Relaxed surfaces of In2GaZr4N2 (P3m1)

Miller indices refer to the conventional cell with roughly a = 6.6 Å, c = 17.2 Å. A slab's termination, or an adsorbate's site, needn't be the most stable one. Unless it was free, the lattice is the bulk crystal's, which may come from another functional.

A (0001) slab (4 Ga, 8 In, 8 N and 16 Zr atoms), relaxed in r2SCAN with the first 12 atoms held:
36
Lattice="6.5733 0 0 -3.2866 5.6926 0 0 0 29.5929" pbc="T T F"
Zr 1.658 0.957 12.575
Zr 4.915 0.957 12.575
Zr 0 3.795 12.643
Zr 3.287 3.778 12.575
In 0 0 14.874
Ga 3.287 0.069 14.875
Ga 1.703 2.812 14.875
Ga 4.871 2.812 14.875
Zr 0 3.795 17.106
Zr 1.658 0.957 17.174
Zr 4.916 0.957 17.174
Zr 3.287 3.779 17.174
In 1.64 0.947 7.575
In 4.933 0.947 7.575
In 0 3.795 7.561
In 3.287 3.799 7.575
Zr 0 0 10.084
Zr -1.637 2.85 10.078
Zr 1.637 2.85 10.078
Zr 0 5.686 10.078
N 3.287 1.898 11.331
N 0 1.908 11.354
N -1.634 4.739 11.354
N 1.634 4.739 11.354
N 0 1.911 18.403
N 3.287 1.898 18.403
N -1.632 4.737 18.403
N 1.632 4.737 18.403
Zr 0 0 19.661
Zr -1.634 2.852 19.673
Zr 1.634 2.852 19.673
Zr 0 5.682 19.673
Ga 0 3.795 21.856
In 1.663 0.96 22.18
In 4.91 0.96 22.18
In 3.287 3.772 22.18
